Relaxed structures from a DFT study of interstitial C in SiO2 (P3221)

They can include metastable forms and reference structures, such as a clean host or a free molecule. Learned potentials proposed many of the starting structures, and made any amorphous part.

A periodic cell (CO96Si48), relaxed in HSE06:
145
Lattice="-12.2981 4.2602 0 -2.4596 -12.7805 0 7.3788 4.2602 10.8321" pbc="T T T"
Si -6.056 -10.533 0.001
Si -13.422 -6.478 0.044
Si -8.488 -6.283 0.021
Si -3.61 -6.212 0.015
Si -6.066 -1.999 0.022
Si -10.926 -1.9 0.018
Si -8.529 2.214 0.009
O -4.589 -10.307 0.631
O -11.941 -6.305 0.634
O -7.027 -6.027 0.643
O -2.147 -5.973 0.636
O -12 2.491 0.617
O -7.071 2.453 0.645
O -4.607 -1.764 0.658
O -9.473 -1.627 0.662
O -2.164 -11.128 1.207
O -9.446 -6.807 1.208
O -4.578 -6.708 1.206
O -7.063 -2.484 1.194
O -2.154 -2.496 1.172
O -11.907 -2.272 1.242
O -9.547 1.755 1.173
O -4.595 1.758 1.168
Si -3.613 -10.79 1.824
Si -10.915 -6.617 1.83
Si -6.044 -6.492 1.833
Si -1.12 -6.444 1.791
Si -3.607 -2.256 1.824
Si -8.518 -2.203 1.825
Si -11.008 2.019 1.797
Si -6.053 2 1.809
O -1.595 -7.855 2.419
O -9.093 -3.58 2.429
O -6.55 -7.875 2.482
O -4.137 -3.623 2.484
O 0.754 -3.593 2.479
O -6.561 0.634 2.487
O -1.709 0.654 2.51
O -11.382 -7.971 2.556
O -3.491 -9.612 2.913
O -10.92 -5.407 2.892
O 1.354 -1.086 2.918
O -5.981 3.145 2.938
O -6.016 -5.362 2.985
O -1.15 -5.34 2.974
O -8.432 -1.118 3.013
O -3.537 -1.142 2.988
Si -7.513 -8.508 3.611
Si -2.554 -8.473 3.56
Si -10.021 -4.253 3.563
Si -5.075 -4.234 3.645
Si -0.182 -4.234 3.624
Si -7.503 0.03 3.647
Si -10.003 4.27 3.621
Si -2.63 0.003 3.656
O -8.465 -7.376 4.244
O -3.495 -7.327 4.18
O -11.01 -3.162 4.212
O 1.374 1.204 4.184
O -5.997 -3.093 4.309
O -1.099 -3.104 4.312
O -3.587 1.122 4.3
O -8.437 1.18 4.278
O -9.083 -4.875 4.722
O -1.666 -9.099 4.752
O -4.151 -4.871 4.803
O 0.76 -4.9 4.751
O -6.574 -0.586 4.81
O -1.683 -0.606 4.811
O -4.143 3.634 4.779
O -9.195 3.635 4.853
Si -3.621 -6.272 5.39
Si 1.256 -6.299 5.367
Si -8.556 -6.243 5.387
Si -8.56 2.288 5.443
Si -3.657 2.253 5.447
Si 1.293 2.286 5.378
Si -6.075 -1.968 5.463
Si -1.158 -1.981 5.465
O -7.103 -5.989 6.033
O -9.559 -1.851 5.959
O 2.739 2.504 6.047
O -7.107 2.654 6.036
O -2.198 -6.026 6.098
O 0.308 -1.751 6.089
O -4.627 -1.73 6.123
O -2.21 2.472 6.11
O -4.66 -6.857 6.476
O 0.275 1.763 6.512
O -7.101 6.044 6.55
O 0.275 -6.769 6.556
O -2.16 -2.457 6.636
O 2.773 -2.523 6.615
O -7.097 -2.438 6.623
O -4.691 1.772 6.586
Si -6.092 -6.568 7.149
Si -1.166 -6.526 7.23
Si -8.597 -2.262 7.18
Si 1.314 -2.256 7.246
Si -1.152 1.978 7.221
Si 3.746 2.012 7.205
Si -6.151 2.061 7.193
Si -3.615 -2.218 7.28
O -6.82 0.688 7.699
O -4.216 4.854 7.781
O -1.67 -7.906 7.883
O 3.237 -7.901 7.862
O -4.133 -3.604 7.911
O 0.79 -3.638 7.878
O -1.62 0.585 7.882
O 3.232 0.638 7.866
O -5.93 -5.486 8.326
O 3.626 -5.349 8.293
O -1.066 -5.41 8.389
O -3.548 -1.09 8.435
O 1.392 -1.138 8.405
O -6.042 3.102 8.417
O -1.048 3.088 8.384
O 3.819 3.129 8.365
Si -7.72 0.065 8.884
Si 2.302 -8.526 9.019
Si -5.049 -4.338 9.011
Si -0.131 -4.272 9.036
Si 2.312 0.02 9.039
Si -0.135 4.236 9.039
Si -5.087 4.26 9.003
Si -2.557 0.018 9.07
O 1.374 -7.387 9.671
O -6.079 -3.3 9.686
O -1.062 -3.136 9.689
O 3.739 -3.068 9.673
O 1.366 1.149 9.685
O -3.392 1.222 9.72
O -6.017 5.397 9.66
O -1.094 5.353 9.686
C -6.456 -0.56 10.114
O -4.088 3.695 10.13
O -4.104 -4.932 10.171
O 0.807 -4.89 10.194
O -1.651 -0.649 10.223
O 3.253 -0.568 10.209
O 0.805 3.641 10.205
O 5.689 3.627 10.179
O -5.727 0.362 10.441
Si 6.214 2.25 10.824

A periodic cell (CO96Si48, charge -1, net moment 1 μB), relaxed in HSE06:
145
Lattice="-12.2981 4.2602 0 -2.4596 -12.7805 0 7.3788 4.2602 10.8321" pbc="T T T"
Si -6.047 -10.529 0.024
Si -8.521 -6.288 0.03
Si -8.567 2.26 0.019
Si -13.45 -6.292 0.097
O -13.304 -3.599 0.125
O -4.602 -1.776 0.58
O -9.398 -1.688 0.559
O -11.999 2.514 0.638
O -4.596 -10.328 0.684
O -11.943 -6.2 0.677
O -7.069 -6.003 0.655
O -2.252 -5.825 0.677
O -7.107 2.506 0.656
O -4.628 -6.765 1.113
O -9.474 -6.823 1.214
O -7.024 -2.505 1.179
O -2.161 -2.477 1.151
O -9.562 1.74 1.176
O -4.627 1.77 1.158
O -2.135 -11.136 1.261
O -11.803 -2.211 1.279
Si -1.127 -6.689 1.539
Si -10.936 -6.596 1.849
Si -6.053 -6.517 1.798
Si -3.627 -2.261 1.773
Si -8.498 -2.231 1.777
Si -11.027 1.986 1.814
Si -6.081 2.014 1.799
Si -3.592 -10.814 1.858
O -6.577 -7.898 2.441
O -9.075 -3.601 2.398
O -4.165 -3.621 2.435
O 0.715 -3.634 2.441
O -6.589 0.634 2.446
O -11.429 -7.96 2.542
O -1.666 -7.925 2.48
O -1.687 0.598 2.497
O -1.117 -5.537 2.848
O -3.59 -1.136 2.929
O -3.541 -9.679 3.002
O -10.88 -5.426 2.956
O -5.982 -5.412 2.972
O -8.439 -1.135 2.962
O 1.361 -1.138 2.958
O -5.992 3.129 2.96
Si -0.239 -4.4 3.513
Si -7.492 -8.532 3.605
Si -2.601 -8.512 3.616
Si -9.959 -4.262 3.575
Si -5.058 -4.259 3.613
Si -2.622 -0.057 3.626
Si -7.509 0.006 3.61
Si -10.007 4.245 3.63
O -1.162 -3.268 4.244
O 1.366 1.155 4.237
O -8.414 -7.406 4.284
O -3.561 -7.398 4.282
O -10.896 -3.179 4.287
O -6.002 -3.142 4.291
O -8.433 1.147 4.268
O -3.539 1.072 4.311
O -8.978 -4.882 4.695
O 0.745 -4.945 4.693
O -1.697 -0.747 4.747
O -6.558 -0.622 4.748
O -4.08 3.601 4.732
O -1.691 -9.134 4.803
O -4.106 -4.874 4.759
O -9.138 3.621 4.83
Si -3.598 -6.255 5.412
Si 1.295 -6.274 5.391
Si -8.498 -6.243 5.396
Si -1.18 -2.136 5.385
Si -6.073 -1.997 5.427
Si -3.601 2.231 5.427
Si -8.538 2.261 5.43
Si 1.304 2.264 5.408
O -7.054 -5.967 6.045
O 0.285 -1.881 6.013
O 2.767 2.497 6.037
O -7.082 2.595 6.03
O -2.151 -6.018 6.075
O -4.618 -1.77 6.076
O -9.56 -1.722 6.053
O -2.156 2.457 6.092
O 0.307 -6.766 6.574
O -4.607 -6.714 6.588
O -2.174 -2.561 6.59
O 2.772 -2.528 6.588
O -7.1 -2.436 6.587
O 0.319 1.748 6.578
O -4.64 1.786 6.572
O -7.064 6.073 6.553
Si -6.067 -6.478 7.213
Si -1.138 -6.512 7.226
Si -3.614 -2.253 7.244
Si 1.307 -2.265 7.201
Si -8.557 -2.186 7.23
Si -1.126 1.992 7.243
Si 3.777 2.031 7.201
Si -6.101 2.051 7.195
O -6.704 0.681 7.758
O -4.16 4.917 7.808
O -1.66 -7.88 7.894
O 3.244 -7.84 7.87
O -4.162 -3.599 7.933
O 0.821 -3.621 7.913
O -1.605 0.615 7.917
O 3.263 0.662 7.872
O 1.352 -1.072 8.289
O 3.842 3.164 8.344
O -6.018 -5.38 8.39
O -1.044 -5.395 8.387
O 3.787 -5.331 8.392
O -3.516 -1.098 8.362
O -5.995 3.146 8.371
O -1.06 3.14 8.372
Si 2.324 -8.498 9.015
Si -7.601 0.131 9.003
Si 2.262 0.058 8.989
Si -5.041 4.277 9
Si -0.149 4.284 9.041
Si -0.113 -4.265 9.052
Si -5.114 -4.233 9.071
Si -2.579 0.011 9.056
O 3.764 -2.912 9.547
O 1.309 1.216 9.589
O 1.384 -7.383 9.692
O -6.076 -3.119 9.713
O -1.064 -3.144 9.703
O -3.462 1.18 9.7
O -5.982 5.397 9.671
O -1.097 5.422 9.671
O -4.031 3.684 10.095
O -4.183 -4.88 10.223
O 0.824 -4.886 10.208
O -1.693 -0.663 10.223
O 3.111 -0.516 10.226
O 5.714 3.631 10.156
O 0.767 3.677 10.223
C -6.543 -0.368 10.387
Si 3.733 -1.891 10.807
Si -3.522 2.339 10.829
Si 1.3 2.275 10.81
Si 6.229 2.26 10.823
